Relaxed surfaces of SeMg5S4 (R-3m)

Miller indices refer to the conventional cell with roughly a = 3.7 Å, c = 45.3 Å. A slab's termination, or an adsorbate's site, needn't be the most stable one. Unless it was free, the lattice is the bulk crystal's, which may come from another functional.

A (1 0 -1 10) slab (20 Mg, 16 S and 4 Se atoms), relaxed in r2SCAN+rVV10:
40
Lattice="3.7072 0 0 0 18.5387 0 0 0 22.2938" pbc="T T F"
Se 1.854 5.537 6.952
S 1.854 9.358 7.134
S 1.854 1.785 7.174
S 1.854 13.021 7.201
S 1.854 16.671 7.203
Mg 0 3.607 7.308
Mg 0 7.505 7.253
Mg 0 11.192 7.377
Mg 0 14.842 7.404
Mg 0 18.497 7.385
Mg 1.854 5.483 9.71
Mg 1.854 9.363 9.727
Mg 1.854 1.821 9.769
S 0 3.669 9.834
Se 0 7.41 9.844
Mg 1.854 13.01 9.809
Mg 1.854 16.686 9.799
S 0 11.182 9.887
S 0 14.846 9.909
S 0 18.525 9.883
S 1.854 1.845 12.385
S 1.854 5.509 12.407
Se 1.854 9.281 12.45
S 1.854 16.705 12.411
Mg 0 0.005 12.494
Mg 0 3.681 12.485
S 1.854 13.022 12.459
Mg 0 14.87 12.525
Mg 0 7.328 12.567
Mg 0 11.208 12.583
Mg 1.854 1.849 14.89
Mg 1.854 5.499 14.917
Mg 1.854 16.732 14.909
Mg 1.854 9.185 15.041
Mg 1.854 13.084 14.986
S 0 0.02 15.091
S 0 3.67 15.092
S 0 14.906 15.119
S 0 7.333 15.16
Se 0 11.154 15.342

A (10-17) slab (40 Mg, 32 S and 8 Se atoms), relaxed in r2SCAN+rVV10:
80
Lattice="7.4144 0 0 -1.8536 16.8901 0 0 0 25.8299" pbc="T T F"
Se 0 0.462 6.593
Mg 1.624 2.224 7.455
Mg 5.789 2.224 7.454
S 3.707 3.699 7.57
S -0.001 4.065 7.721
Mg 1.873 5.685 8.205
Mg 5.542 5.685 8.205
S 3.707 7.403 8.299
S 0.001 7.478 8.31
Mg 1.843 9.209 8.796
Mg 5.572 9.209 8.796
S -0.002 11.018 8.871
S 3.708 10.984 8.861
Mg 5.561 16.362 9.009
Mg 1.851 12.764 9.308
Mg 5.563 12.758 9.338
S 0.004 14.58 9.391
S 3.703 14.567 9.388
Se 5.552 1.348 9.902
Se 1.862 1.353 9.904
Mg 1.854 16.256 9.891
Mg 3.707 3.305 10.182
Mg 0.001 3.378 10.29
S 1.869 5.133 10.632
S 5.545 5.131 10.631
Mg -0.002 6.997 10.868
Mg 3.709 6.982 10.936
S 1.851 8.777 11.254
S 5.564 8.778 11.253
Mg 3.699 10.606 11.441
Mg 0.008 10.606 11.456
S 1.854 12.414 11.795
S 5.56 12.388 11.808
Mg -0.042 14.25 11.972
Mg 3.748 14.247 11.976
S 1.854 16.029 12.376
S 5.56 16.022 12.376
Mg 1.807 0.913 12.605
Mg 5.607 0.913 12.605
Se 3.707 2.824 12.904
Se 0 2.872 12.926
Mg 1.9 4.783 13.225
Mg 5.515 4.783 13.225
S 0 6.557 13.454
S 3.708 6.564 13.453
Mg 1.896 8.336 13.858
Mg 5.519 8.339 13.853
S -0.001 10.172 14.035
S 3.708 10.198 14.022
Mg 1.846 11.98 14.374
Mg 5.569 11.98 14.389
S 0.003 13.809 14.575
S 3.704 13.808 14.577
Mg 5.559 15.604 14.894
Mg 1.855 15.589 14.962
S 1.838 0.562 15.198
S 5.576 0.565 15.199
Mg 3.706 2.318 15.54
Mg 0 2.391 15.648
Se 1.845 4.343 15.925
Se 5.57 4.348 15.927
Mg 0 6.33 15.938
S 1.85 8.005 16.439
S 5.565 8.018 16.442
Mg 0.002 9.822 16.522
Mg 3.705 9.828 16.492
Mg 3.707 6.223 16.82
S 1.855 11.568 16.959
S 5.559 11.601 16.969
Mg 0.011 13.377 17.034
Mg 3.696 13.377 17.034
S 1.853 15.108 17.52
S 5.561 15.183 17.531
Mg 1.835 0.011 17.625
Mg 5.58 0.01 17.625
S 3.708 1.63 18.108
S 0 1.997 18.26
Mg 2.083 3.472 18.375
Mg 5.332 3.472 18.375
Se 3.708 5.234 19.237
